Relaxed surfaces of Zr3NiGe2 (Pnma)

Miller indices refer to the conventional cell with roughly a = 10.8 Å, b = 3.9 Å, c = 10.5 Å. A slab's termination, or an adsorbate's site, needn't be the most stable one. Unless it was free, the lattice is the bulk crystal's, which may come from another functional.

A (101) slab (16 Ge, 8 Ni and 24 Zr atoms), relaxed in r2SCAN:
48
Lattice="3.8958 0 0 0 15.0236 0 0 0 29.7548" pbc="T T F"
Zr 0.974 4.167 7.662
Zr 2.922 1.027 8.111
Ge 2.922 13.401 8.787
Ni 2.922 3.452 9.015
Ge 2.922 5.836 8.957
Zr 0.974 7.682 9.012
Ge 0.974 2.184 9.617
Zr 0.974 11.541 9.631
Ge 2.922 9.516 9.7
Zr 0.974 14.636 10.474
Zr 0.974 4.787 10.764
Ni 0.974 9.207 11.079
Ni 2.922 13.014 11.163
Zr 2.922 2.043 11.61
Zr 2.922 7.286 11.724
Ge 0.974 12.473 12.354
Zr 2.922 10.495 12.475
Ge 2.922 4.68 12.723
Ni 0.974 3.423 13.253
Ge 0.974 1.014 13.41
Ge 0.974 8.567 13.403
Zr 2.922 14.093 13.598
Zr 0.974 5.833 14.367
Zr 2.922 2.622 14.77
Zr 0.974 11.598 14.985
Zr 2.922 8.387 15.388
Zr 0.974 0.127 16.157
Ge 2.922 13.206 16.345
Ge 2.922 5.653 16.351
Ni 2.922 10.797 16.502
Ge 0.974 9.541 17.032
Zr 0.974 3.725 17.28
Ge 2.922 1.747 17.401
Zr 0.974 6.935 18.031
Zr 0.974 12.177 18.145
Ni 0.974 1.206 18.592
Ni 2.922 5.014 18.676
Zr 2.922 9.433 18.991
Zr 2.922 14.608 19.281
Zr 2.922 2.68 20.124
Ge 0.974 4.704 20.055
Ge 2.922 12.036 20.138
Zr 2.922 6.538 20.743
Ni 0.974 10.768 20.739
Ge 0.974 8.384 20.798
Ge 0.974 0.819 20.967
Zr 0.974 13.193 21.644
Zr 2.922 10.053 22.092

A (013) slab (32 Ge, 16 Ni and 48 Zr atoms), relaxed in r2SCAN:
96
Lattice="10.7644 0 0 0 15.6982 0 0 0 24.2434" pbc="T T F"
Ge 5.492 3.814 7.606
Ge 8.741 6.659 7.624
Ge 10.655 11.663 7.606
Ge 7.406 14.508 7.624
Zr 6.021 1.163 8.018
Zr 10.126 9.012 8.018
Ni 1.296 0.954 8.094
Zr 8.234 3.887 8.143
Ni 4.086 8.804 8.094
Zr 7.912 11.736 8.143
Zr 3.97 6.102 8.274
Zr 1.412 13.951 8.274
Zr 9.429 0.633 8.422
Ge 0.15 3.021 8.429
Ni 6.585 5.841 8.368
Zr 6.718 8.483 8.422
Ge 5.233 10.87 8.429
Ni 9.562 13.69 8.368
Ge 3.487 0.156 8.646
Ge 1.895 8.005 8.646
Zr 3.13 2.967 8.708
Zr 0.363 5.732 8.656
Zr 2.252 10.816 8.708
Zr 5.019 13.581 8.656
Ge 7.458 1.679 10.174
Ge 8.688 9.528 10.174
Ni 1.444 4.028 10.295
Ni 3.938 11.877 10.295
Ge 5.55 6.665 10.384
Ge 10.596 14.514 10.384
Zr 5.915 3.947 10.507
Zr 8.365 6.504 10.485
Zr 10.232 11.796 10.507
Zr 7.782 14.353 10.485
Zr 1.335 1.148 10.587
Zr 4.048 8.997 10.587
Zr 9.515 3.493 10.991
Zr 6.631 11.342 10.991
Zr 4.859 0.749 11.104
Zr 0.523 8.598 11.104
Ni 9.357 0.654 11.157
Ni 6.789 8.503 11.157
Zr 3.074 5.833 11.259
Zr 2.308 13.682 11.259
Ge 0.171 5.835 11.356
Ge 5.211 13.684 11.356
Ge 3.311 2.986 11.517
Ge 2.072 10.835 11.517
Ge 7.454 4.519 12.726
Ge 8.693 12.368 12.726
Ge 10.593 1.67 12.888
Ge 5.554 9.519 12.888
Zr 7.69 1.673 12.984
Zr 8.456 9.522 12.984
Zr 5.905 6.756 13.139
Ni 1.407 6.852 13.086
Zr 10.242 14.605 13.139
Ni 3.975 14.701 13.086
Zr 1.249 4.013 13.253
Zr 4.133 11.862 13.253
Zr 4.85 3.559 13.736
Zr 9.43 6.357 13.656
Zr 0.532 11.408 13.736
Zr 6.717 14.206 13.656
Zr 2.4 1.001 13.759
Zr 2.982 8.851 13.759
Ge 5.214 0.84 13.859
Ni 9.32 3.478 13.948
Ge 0.168 8.689 13.859
Ni 6.827 11.327 13.948
Ge 3.306 5.827 14.07
Ge 2.076 13.676 14.07
Zr 7.634 4.538 15.535
Zr 8.513 12.387 15.535
Zr 10.401 1.773 15.588
Ge 7.277 7.35 15.597
Zr 5.746 9.622 15.588
Ge 8.869 15.199 15.597
Ge 10.615 4.484 15.814
Zr 1.336 6.872 15.822
Ge 5.532 12.333 15.814
Zr 4.046 14.721 15.822
Ni 4.179 1.665 15.875
Ni 1.203 9.514 15.875
Zr 6.794 1.403 15.969
Zr 9.352 9.252 15.969
Zr 2.53 3.618 16.101
Ni 9.468 6.551 16.15
Zr 2.852 11.467 16.101
Ni 6.678 14.4 16.15
Zr 4.744 6.343 16.225
Zr 0.639 14.192 16.225
Ge 2.024 0.847 16.619
Ge 5.273 3.692 16.638
Ge 3.359 8.696 16.619
Ge 0.109 11.541 16.638

A (112) slab (32 Ge, 16 Ni and 48 Zr atoms), relaxed in r2SCAN:
96
Lattice="11.4477 0 0 -2.6516 12.7873 0 0 0 27.4682" pbc="T T F"
Ge 6.535 4.465 7.906
Zr 6.681 1.693 8.021
Zr 5.786 11.575 7.992
Ni 4.593 3.03 8.143
Zr 3.974 5.565 8.594
Ni 8.281 12.033 8.571
Ge 9.39 1.18 8.68
Ge 1.916 7.332 8.719
Ge 3.244 11.657 8.869
Zr 7.107 6.816 9.193
Zr 4.27 8.815 9.213
Ge 7.041 9.551 9.32
Zr 1.087 9.929 9.269
Zr 8.785 3.783 9.432
Ge -0.975 11.719 9.358
Zr 3.892 0.703 9.513
Ge 2.658 3.241 9.467
Zr 0.605 1.495 9.769
Zr 0.727 5.156 10.058
Ge 9.621 6.257 10.325
Ni 0.081 7.715 10.258
Ni 5.217 10.914 10.349
Zr 5.559 3.498 10.538
Zr 7.294 0.746 10.785
Zr 9.326 9.048 10.839
Ge 5.145 6.491 10.934
Zr 7.687 11.892 10.885
Ni 9.859 1.946 10.99
Ni 3.375 4.887 11.117
Zr 2.589 7.645 11.526
Zr 2.966 10.865 11.772
Ge 7.975 3.16 11.939
Ge 0.559 9.465 11.883
Ge 4.712 0.887 12.052
Zr 5.954 8.862 12.063
Zr -0.358 12.1 12.069
Zr 2.576 2.614 12.335
Zr 7.613 5.914 12.308
Ge 0.166 1.043 12.493
Ge 5.603 11.544 12.625
Zr -0.705 3.72 12.7
Ge 1.583 5.244 12.658
Zr -0.523 7.057 12.948
Ni -1.337 9.886 13.2
Ni 3.739 12.723 13.447
Zr 4.31 5.676 13.476
Ge 8.39 8.264 13.529
Zr 9.01 1.19 13.7
Zr 5.931 2.814 13.768
Ge 3.899 8.527 13.94
Ni 8.55 4.068 14.022
Zr 7.979 11.115 13.992
Ni 2.179 6.905 14.268
Zr 1.365 9.734 14.52
Zr 4.198 0.284 14.768
Ge 6.686 5.247 14.843
Ge -0.742 11.547 14.81
Ge 3.327 2.961 14.975
Zr 0.917 1.39 15.133
Zr 4.676 10.878 15.16
Ge 10.228 3.117 15.417
Zr 1.199 4.691 15.399
Zr 6.335 7.929 15.405
Ge 6.965 0.844 15.529
Ge 0.283 7.326 15.585
Zr 9.323 5.926 15.696
Zr -1.748 9.147 15.942
Ni 8.914 11.904 16.351
Ni 5.081 2.058 16.478
Ge 7.144 10.301 16.534
Zr 4.602 4.9 16.583
Zr 2.963 7.743 16.629
Zr 7.646 3.258 16.683
Zr 9.382 0.506 16.93
Ni 7.072 5.878 17.119
Ge 2.668 10.535 17.143
Ni 0.76 9.076 17.21
Zr 0.115 11.636 17.41
Zr 2.888 2.509 17.699
Zr 6.156 0.22 18.036
Ge 0.835 0.763 18.001
Zr -0.399 3.301 17.955
Ge 1.816 5.072 18.111
Ge 5.248 7.241 18.148
Zr -0.246 6.862 18.199
Zr 8.018 7.977 18.255
Zr 5.182 9.975 18.275
Ge 9.045 5.134 18.6
Ge -1.074 9.459 18.75
Ge 5.551 2.824 18.789
Ni 4.008 4.758 18.898
Zr 8.315 11.226 18.874
Ni 10.347 0.974 19.325
Zr 8.26 2.311 19.447
Zr 6.503 5.216 19.476
Ge 5.754 12.326 19.562

A (212) slab (32 Ge, 16 Ni and 48 Zr atoms), relaxed in r2SCAN:
96
Lattice="13.0593 0 0 4.6487 12.4487 0 0 0 26.2462" pbc="T T F"
Ge 5.634 10.417 7.51
Zr 16.034 10.566 8.159
Ni 13.399 4.987 8.432
Ni 8.028 8.14 8.42
Ge 8.562 3.158 8.542
Zr 15.183 6.729 8.647
Ge 12.411 7.176 8.714
Ge 3.731 0.867 8.762
Zr 10.742 4.809 8.788
Zr 5.432 7.993 8.88
Zr 0.934 0.402 9.019
Zr 5.843 2.671 8.999
Ge 12.801 2.859 9.234
Ge 4.681 5.265 9.226
Zr 10.492 1.321 9.43
Zr 2.511 3.445 9.425
Ge 13.719 11.45 9.388
Zr 7.679 5.663 9.483
Zr 7.649 10.616 9.479
Ni 7.848 1.092 9.625
Ni 4.79 10.544 9.818
Zr 10.778 11.581 9.787
Zr 10.139 8.02 10.104
Ge 16.197 8.825 10.18
Zr 13.454 8.964 10.57
Ge 7.485 8.178 10.772
Zr 13.129 5.396 10.951
Ni 11.297 3.528 11.069
Ni 5.843 6.47 11.101
Ge 6.255 1.504 11.399
Zr 8.406 3.255 11.425
Ge 10.104 5.599 11.372
Zr 3.095 6.405 11.517
Ge 6.016 11.745 11.544
Zr 3.483 1.099 11.557
Zr 16.2 11.444 11.613
Zr 5.314 4.061 11.942
Zr 13.337 1.962 11.962
Ge 2.423 3.7 12.102
Zr 5.281 9.05 12.131
Ge 11.337 9.872 12.09
Zr 13.023 12.223 12.097
Ge 10.544 1.53 12.171
Ni 10.102 11.896 12.236
Ni 15.451 9.085 12.419
Zr 8.466 9.918 12.629
Ge 13.898 7.333 12.841
Zr 7.98 6.481 12.899
Zr 11.165 7.424 13.347
Ge 5.247 6.571 13.405
Zr 10.679 3.987 13.617
Ni 3.694 4.82 13.827
Ni 9.043 2.009 14.011
Zr 6.123 1.682 14.149
Zr 13.864 4.855 14.115
Ge 16.722 10.205 14.144
Ge 8.601 12.375 14.075
Ge 7.808 4.033 14.156
Zr 13.831 9.844 14.304
Zr 5.809 11.943 14.285
Zr 2.945 2.461 14.633
Zr 11.013 0.357 14.69
Ge 13.13 2.16 14.702
Zr 2.991 7.5 14.729
Zr 10.74 10.649 14.821
Ge 12.891 12.401 14.847
Ge 9.041 8.306 14.874
Ni 13.303 7.435 15.145
Ni 7.849 10.377 15.178
Zr 6.017 8.509 15.296
Ge 11.66 5.727 15.474
Zr 5.692 4.941 15.676
Ge 2.949 5.08 16.067
Zr 9.006 5.885 16.142
Ni 1.296 3.361 16.429
Zr 8.367 2.324 16.459
Ni 6.649 0.364 16.621
Zr 4.005 0.135 16.816
Zr 11.496 3.288 16.767
Zr 11.467 8.241 16.763
Zr 16.634 10.46 16.821
Ge 5.427 2.455 16.858
Ge 14.464 8.639 17.02
Ge 6.344 11.046 17.012
Zr 0.503 1.054 17.227
Zr 13.303 11.234 17.248
Zr 13.713 5.911 17.367
Ge 10.766 0.589 17.484
Ge 6.735 6.729 17.532
Zr 8.403 9.096 17.458
Zr 3.963 7.175 17.599
Ge 10.584 10.747 17.704
Ni 11.117 5.765 17.827
Ni 5.746 8.917 17.814
Zr 3.112 3.339 18.087
Ge 13.512 3.488 18.736

A (201) slab (24 Ge, 12 Ni and 36 Zr atoms), relaxed in r2SCAN:
72
Lattice="3.8958 0 0 0 23.563 0 0 0 28.3238" pbc="T T F"
Ge 0.974 12.667 7.818
Zr 0.974 3.236 7.889
Zr 2.922 5.709 7.918
Ge 2.922 8.556 7.98
Zr 0.974 23.467 8.016
Zr 0.974 15.423 8.207
Zr 0.974 19.475 8.423
Ni 0.974 7.358 8.453
Ge 2.922 21.458 8.461
Ni 2.922 1.627 8.575
Ge 2.922 17.636 8.857
Zr 0.974 10.068 9.164
Zr 2.922 12.862 9.637
Ni 2.922 15.496 9.831
Ge 0.974 5.364 9.902
Ni 0.974 21.643 9.872
Ge 0.974 1.658 10.131
Zr 2.922 7.338 10.602
Zr 2.922 3.564 10.673
Ge 0.974 14.508 10.801
Zr 2.922 23.343 10.832
Zr 0.974 17.301 10.968
Ge 2.922 10.366 11.142
Zr 2.922 19.986 11.073
Zr 0.974 12.233 12.327
Ge 0.974 21.707 12.288
Zr 0.974 9.047 12.738
Zr 2.922 14.925 12.708
Zr 0.974 5.358 12.769
Zr 0.974 1.611 12.857
Ge 2.922 17.83 12.869
Ge 2.922 7.24 13.435
Ni 2.922 11.064 13.503
Ge 2.922 3.567 13.585
Ni 0.974 16.802 13.783
Zr 0.974 19.441 14.102
Zr 2.922 22.255 14.222
Ni 2.922 1.331 14.54
Ge 0.974 14.566 14.739
Ni 0.974 7.069 14.821
Ge 0.974 10.894 14.889
Ge 0.974 0.303 15.455
Zr 2.922 16.522 15.467
Zr 0.974 3.208 15.616
Zr 2.922 9.086 15.586
Zr 2.922 12.775 15.555
Zr 2.922 5.9 15.997
Ge 2.922 19.989 16.036
Ge 0.974 7.767 17.182
Zr 0.974 21.711 17.251
Zr 2.922 0.832 17.356
Ge 2.922 3.626 17.523
Zr 0.974 18.353 17.492
Zr 0.974 10.795 17.722
Zr 0.974 14.569 17.651
Ge 2.922 16.476 18.193
Ge 2.922 12.769 18.422
Ni 0.974 2.637 18.493
Ni 2.922 20.053 18.452
Zr 0.974 5.272 18.687
Zr 2.922 8.065 19.16
Ge 0.974 0.497 19.466
Ni 0.974 16.506 19.749
Ni 2.922 10.775 19.871
Ge 0.974 20.238 19.863
Zr 2.922 22.222 19.901
Zr 2.922 2.71 20.117
Ge 0.974 9.577 20.344
Zr 2.922 18.229 20.308
Zr 0.974 12.424 20.406
Zr 2.922 14.897 20.434
Ge 2.922 5.466 20.506

A (311) slab (32 Ge, 16 Ni and 48 Zr atoms), relaxed in r2SCAN:
96
Lattice="11.1809 0 0 4.0723 15.3585 0 0 0 25.8833" pbc="T T F"
Ge 6.497 4.737 7.626
Ni 5.063 2.948 7.889
Zr 5.277 0.431 8.252
Ni 13.334 13.833 8.521
Ge 6.335 14.935 8.555
Zr 4.523 12.908 8.717
Zr 2.612 2.326 8.819
Ge 10.436 6.989 8.774
Ge 13.278 11.476 8.824
Zr 10.654 0.702 8.855
Ge 8.908 11.031 8.939
Zr 11.251 9.578 9.075
Zr 7.588 2.949 9.312
Zr 10.708 4.339 9.303
Zr 10.856 12.95 9.316
Ge 7.917 0.245 9.357
Zr 7.597 6.396 9.482
Zr 4.564 5.047 9.642
Ge 4.578 7.862 9.55
Ni 8.847 8.699 9.595
Zr 6.489 9.881 9.82
Ge 5.072 2.373 10.204
Zr 1.949 6.891 10.225
Ni 3.894 0.274 10.256
Ni 1.936 4.363 10.283
Zr 7.744 13.093 10.389
Ge 0.699 2.315 10.772
Zr 3.336 10.024 10.928
Ni 12.142 11.352 11.014
Zr 13.494 13.665 11.076
Ge 5.152 12.097 11.164
Ge 8.928 4.44 11.323
Zr 5.288 15.011 11.265
Zr 6.257 0.339 11.646
Zr 10.127 7.014 11.568
Ge 11.987 9.038 11.639
Zr 9.307 1.704 11.681
Ge 7.662 8.356 11.67
Zr 9.463 10.498 11.739
Ni 7.374 6.034 12.073
Ge 10.779 13.03 12.07
Zr 3.161 2.405 12.153
Ge 3.286 5.267 12.19
Zr 6.201 3.739 12.271
Zr 5.093 7.37 12.269
Ge 7.792 15.086 12.589
Zr 11.831 4.416 12.744
Ni 6.687 12.98 12.767
Ni 11.602 1.84 13.116
Zr 6.458 10.403 13.139
Ge 14.57 15.092 13.294
Zr 2.015 7.449 13.614
Zr 12.089 11.08 13.613
Ge 3.823 9.552 13.693
Zr 3.948 12.415 13.73
Ge 7.51 1.79 13.813
Ni 10.915 8.785 13.811
Zr 8.826 4.321 14.144
Ge 6.302 5.781 14.244
Ge 10.627 6.463 14.213
Zr 8.983 13.115 14.203
Zr 12.033 14.48 14.237
Zr 8.163 7.806 14.316
Ge 9.361 10.38 14.56
Zr 5.893 15.167 14.618
Ge 1.956 2.722 14.72
Zr 4.795 1.155 14.808
Ni 6.148 3.467 14.869
Zr 3.773 4.795 14.955
Ge 6.409 12.504 15.111
Zr 10.545 1.726 15.494
Ni 5.173 10.457 15.601
Ni 14.395 14.545 15.628
Zr 5.16 7.928 15.659
Ge 13.218 12.446 15.679
Zr 11.801 4.938 16.063
Zr 13.726 9.773 16.242
Ni 9.443 6.12 16.288
Ge 2.531 6.958 16.333
Zr 10.693 8.424 16.401
Ge 10.373 14.575 16.526
Zr 7.434 1.87 16.568
Zr 7.581 10.481 16.581
Zr 10.701 11.871 16.571
Zr 7.039 5.241 16.809
Ge 9.382 3.788 16.945
Zr 7.636 14.117 17.028
Ge 5.011 3.344 17.059
Ge 7.853 7.831 17.109
Zr 4.496 12.493 17.064
Zr 2.586 1.912 17.166
Ge 4.846 15.243 17.329
Ni 4.956 0.986 17.362
Zr 13.012 14.389 17.631
Ni 13.227 11.871 17.994
Ge 11.793 10.082 18.258

A (100) slab (8 Ge, 4 Ni and 12 Zr atoms), relaxed in r2SCAN:
24
Lattice="3.8958 0 0 0 10.4803 0 0 0 25.3213" pbc="T T F"
Ge 2.922 1.788 7.431
Zr 0.974 3.571 8.109
Ni 0.974 0.942 8.46
Zr 2.922 9.7 8.748
Ge 2.922 5.023 9.379
Zr 0.974 7.243 9.58
Zr 2.922 2.004 10.334
Ge 0.974 10.389 10.645
Ni 2.922 6.753 11.072
Zr 0.974 4.563 11.405
Zr 2.922 9.186 12.162
Ge 0.974 7.206 12.442
Ge 2.922 3.274 12.879
Zr 0.974 1.294 13.159
Zr 2.922 5.917 13.916
Ni 0.974 3.727 14.249
Ge 2.922 0.091 14.676
Zr 0.974 8.476 14.988
Zr 2.922 3.237 15.741
Ge 0.974 5.457 15.943
Zr 0.974 0.78 16.574
Ni 2.922 9.538 16.862
Zr 2.922 6.91 17.212
Ge 0.974 8.692 17.891

A (203) slab (32 Ge, 16 Ni and 48 Zr atoms), relaxed in r2SCAN with the first 38 atoms held:
96
Lattice="3.8958 0 0 0 38.4992 0 0 0 28.0476" pbc="T T F"
Zr 0.974 26.692 11.757
Ni 2.922 16.378 11.976
Ni 0.974 6.505 12.138
Ge 0.974 15.053 12.272
Ge 2.922 18.759 12.298
Zr 0.974 20.719 12.44
Zr 0.974 12.28 12.532
Zr 2.922 4.838 12.585
Zr 2.922 34.898 12.677
Ge 2.922 2.064 12.845
Ge 0.974 36.858 12.82
Ni 2.922 10.613 12.98
Ni 0.974 0.739 13.141
Zr 2.922 28.925 13.361
Ge 2.922 26.024 13.605
Zr 0.974 32.201 13.566
Zr 2.922 7.837 13.843
Zr 0.974 17.393 13.888
Ge 2.922 22.049 13.978
Ge 0.974 9.804 14.069
Zr 2.922 14.459 14.16
Zr 0.974 24.015 14.204
Ge 0.974 5.829 14.443
Zr 2.922 38.151 14.481
Zr 0.974 2.928 14.687
Ni 2.922 31.113 14.906
Ni 0.974 21.24 15.068
Ge 0.974 29.788 15.202
Ge 2.922 33.494 15.228
Zr 0.974 35.454 15.37
Zr 2.922 19.573 15.516
Zr 0.974 27.015 15.462
Zr 2.922 11.134 15.608
Ge 0.974 13.094 15.75
Ge 2.922 16.799 15.776
Ni 2.922 25.348 15.91
Ni 0.974 15.474 16.071
Zr 2.922 5.161 16.291
Zr 2.922 37.906 7.67
Zr 0.974 2.506 7.803
Ge 2.922 35.234 7.87
Zr 0.974 33.162 8.15
Ge 2.922 31.27 8.325
Ni 2.922 1.61 9.044
Ge 2.922 3.987 9.324
Ni 0.974 30.454 9.29
Ge 0.974 0.21 9.371
Zr 0.974 5.803 9.739
Zr 2.922 28.688 9.751
Ni 2.922 33.832 9.812
Zr 0.974 35.991 9.829
Zr 2.922 20.267 9.899
Ni 0.974 24.591 9.914
Ge 2.922 25.922 9.853
Ge 0.974 22.18 10.026
Zr 2.922 14.109 10.63
Ge 2.922 11.352 10.684
Zr 0.974 17.6 10.701
Ge 2.922 7.352 10.934
Zr 0.974 2.628 10.962
Ge 0.974 33.546 11.142
Zr 2.922 31.539 11.156
Zr 0.974 9.344 11.279
Zr 2.922 38.252 11.277
Zr 2.922 23.554 11.489
Ge 0.974 29.514 11.502
Ge 2.922 2.287 16.533
Zr 0.974 8.247 16.463
Zr 2.922 22.506 16.766
Zr 0.974 32.095 16.774
Ge 2.922 36.794 16.897
Zr 0.974 0.29 17.006
Ge 0.974 24.497 17.102
Zr 2.922 29.222 17.083
Zr 2.922 14.278 17.35
Zr 0.974 17.739 17.422
Ge 0.974 20.506 17.36
Ge 0.974 5.929 18.102
Ge 2.922 9.714 18.077
Zr 0.974 11.661 18.143
Zr 2.922 34.334 18.229
Ni 0.974 36.401 18.187
Zr 0.974 3.196 18.342
Zr 2.922 26.043 18.308
Ni 2.922 7.304 18.426
Ge 0.974 27.857 18.721
Ge 2.922 31.625 18.681
Ni 2.922 1.516 18.868
Ni 0.974 30.233 19.005
Zr 0.974 8.279 19.64
Ge 0.974 0.684 19.811
Zr 2.922 37.246 19.809
Zr 2.922 5.21 19.921
Zr 2.922 29.332 20.246
Ge 0.974 35.133 20.188
Zr 0.974 32.451 20.373

A (001) slab (8 Ge, 4 Ni and 12 Zr atoms), relaxed in r2SCAN with the first 10 atoms held:
24
Lattice="3.8958 0 0 0 10.7644 0 0 0 24.2469" pbc="T T F"
Zr 2.922 9.46 10.188
Zr 2.922 5.882 10.784
Ni 2.922 1.494 10.975
Ge 0.974 0.222 11.448
Zr 0.974 3.136 11.507
Zr 0.974 8.518 12.74
Ge 0.974 5.604 12.799
Ni 2.922 6.876 13.272
Zr 2.922 0.5 13.463
Zr 2.922 4.078 14.059
Ge 2.922 10.45 7.546
Zr 2.922 7.52 7.689
Ni 0.974 9.264 8.051
Zr 0.974 5.001 8.382
Zr 0.974 1.212 8.796
Ge 2.922 3.326 9.374
Ge 0.974 7.481 9.671
Ge 0.974 2.099 14.576
Ge 2.922 8.708 14.873
Zr 0.974 6.594 15.451
Zr 0.974 10.384 15.865
Ni 0.974 3.882 16.196
Zr 2.922 2.138 16.558
Ge 2.922 5.068 16.701

A (301) slab (32 Ge, 16 Ni and 48 Zr atoms), relaxed in r2SCAN:
96
Lattice="3.8958 0 0 0 33.2325 0 0 0 30.1978" pbc="T T F"
Zr 0.974 1.247 8.137
Ge 2.922 3.16 8.054
Ge 0.974 27.597 8.363
Zr 0.974 30.388 8.408
Ge 2.922 32.671 8.802
Ge 2.922 23.529 9.024
Ni 0.974 3.592 9.335
Zr 2.922 20.692 9.291
Zr 0.974 18.218 9.561
Ni 0.974 22.395 9.629
Zr 0.974 25.176 10.011
Ni 2.922 30.638 10.004
Zr 0.974 14.896 10.121
Zr 2.922 28.003 10.144
Zr 2.922 5.096 10.161
Ni 2.922 16.697 10.439
Zr 2.922 2.016 10.747
Ge 2.922 12.942 10.844
Zr 0.974 32.564 10.926
Ge 0.974 29.777 11.096
Zr 0.974 10.968 11.155
Ge 0.974 20.588 11.299
Zr 0.974 7.124 11.61
Ge 0.974 3.839 11.763
Zr 2.922 22.634 11.77
Ge 2.922 25.706 11.94
Ge 2.922 9.274 11.993
Ge 0.974 16.943 11.975
Ni 0.974 13.328 12.203
Zr 2.922 18.898 12.286
Ge 2.922 0.038 12.764
Zr 2.922 15.17 12.887
Zr 0.974 27.698 12.886
Zr 2.922 30.394 12.954
Ni 2.922 7.153 13.176
Zr 2.922 4.523 13.572
Zr 2.922 11.876 13.686
Zr 0.974 24.596 13.687
Zr 0.974 1.782 13.784
Ni 0.974 32.365 13.783
Zr 0.974 9.16 14.068
Zr 0.974 20.947 14.144
Ni 2.922 26.698 14.203
Ge 0.974 6.334 14.38
Ge 0.974 13.814 14.553
Ge 2.922 22.891 14.598
Zr 0.974 17.236 14.689
Ge 0.974 30.3 15.024
Ge 2.922 19.276 15.174
Zr 2.922 32.34 15.509
Ge 2.922 2.53 15.645
Ge 0.974 26.685 15.6
Ge 2.922 10.01 15.818
Ni 0.974 22.878 15.995
Zr 2.922 7.183 16.13
Zr 2.922 28.629 16.053
Zr 2.922 14.562 16.414
Ni 2.922 17.212 16.415
Zr 0.974 4.468 16.512
Zr 2.922 24.98 16.511
Zr 0.974 11.821 16.626
Ni 0.974 9.191 17.021
Zr 0.974 19.183 17.244
Zr 0.974 1.173 17.311
Zr 2.922 21.878 17.311
Ge 0.974 16.306 17.434
Zr 0.974 30.678 17.912
Ni 2.922 3.016 17.995
Ge 0.974 7.07 18.205
Ge 2.922 32.633 18.222
Ge 0.974 23.87 18.257
Ge 2.922 12.505 18.435
Zr 0.974 26.942 18.427
Zr 2.922 9.219 18.588
Ge 2.922 28.988 18.899
Zr 2.922 5.375 19.043
Ge 2.922 19.8 19.101
Zr 2.922 17.012 19.272
Ge 0.974 3.401 19.354
Zr 0.974 14.328 19.45
Ni 0.974 32.879 19.759
Zr 0.974 11.248 20.037
Zr 2.922 1.447 20.076
Zr 0.974 21.574 20.054
Ni 0.974 18.938 20.194
Zr 2.922 24.401 20.187
Ni 2.922 27.181 20.568
Zr 2.922 31.359 20.637
Ni 2.922 12.752 20.863
Zr 0.974 28.885 20.907
Ge 0.974 26.048 21.174
Ge 0.974 16.906 21.396
Zr 2.922 19.188 21.79
Ge 2.922 21.98 21.834
Ge 0.974 13.184 22.144
Zr 2.922 15.097 22.06

A (102) slab (24 Ge, 12 Ni and 36 Zr atoms), relaxed in r2SCAN with the first 24 atoms held:
72
Lattice="3.8958 0 0 0 23.9442 0 0 0 28.4753" pbc="T T F"
Zr 2.922 12.541 12.212
Zr 0.974 15.486 12.301
Ge 2.922 20.096 12.96
Ge 2.922 0.142 13.076
Zr 2.922 3.052 13.189
Zr 2.922 9.063 13.242
Zr 0.974 22.02 13.425
Ge 0.974 10.991 13.623
Zr 0.974 6.278 13.794
Ni 0.974 19.159 13.943
Ge 2.922 14.666 14.102
Ni 0.974 13.314 14.233
Zr 2.922 17.45 14.183
Zr 0.974 0.899 15.041
Ni 2.922 5.034 14.991
Ge 0.974 3.683 15.122
Ni 2.922 23.134 15.281
Zr 2.922 12.071 15.43
Ge 2.922 7.357 15.601
Zr 2.922 20.273 15.799
Zr 0.974 9.285 15.982
Zr 0.974 15.297 16.035
Ge 0.974 18.207 16.148
Ge 0.974 22.197 16.264
Zr 2.922 22.27 7.586
Zr 0.974 1.427 7.695
Ge 2.922 5.875 8.383
Ge 2.922 9.938 8.507
Zr 0.974 7.794 8.636
Zr 2.922 12.583 8.709
Zr 2.922 18.748 8.723
Ni 0.974 23.099 8.897
Ge 0.974 20.678 8.954
Ni 0.974 4.933 9.213
Zr 0.974 16.153 9.182
Ge 2.922 0.465 9.4
Zr 2.922 3.203 9.524
Ni 2.922 14.769 10.148
Ni 2.922 8.438 10.329
Ge 0.974 13.381 10.382
Zr 0.974 10.537 10.544
Zr 2.922 21.917 10.763
Ge 2.922 17.064 10.985
Zr 2.922 5.928 11.218
Zr 0.974 0.938 11.303
Zr 0.974 19.026 11.265
Ge 0.974 3.86 11.424
Ge 0.974 7.911 11.562
Zr 2.922 2.837 16.914
Zr 0.974 5.746 17.002
Ge 2.922 10.456 17.668
Zr 0.974 12.472 17.923
Ge 2.922 14.596 17.853
Zr 2.922 23.302 17.911
Zr 2.922 17.5 17.979
Ge 0.974 1.277 18.265
Zr 0.974 20.435 18.557
Zr 2.922 7.824 18.658
Ge 2.922 4.959 18.84
Ni 0.974 9.986 18.922
Ni 0.974 3.569 19.073
Zr 0.974 15.156 19.701
Ni 2.922 13.356 19.913
Zr 2.922 2.171 20.045
Ge 0.974 17.901 19.977
Ni 2.922 19.227 20.051
Ge 2.922 21.62 20.172
Zr 0.974 5.759 20.502
Zr 0.974 23.486 20.51
Zr 2.922 10.522 20.626
Ge 0.974 8.401 20.688
Ge 0.974 12.424 20.761
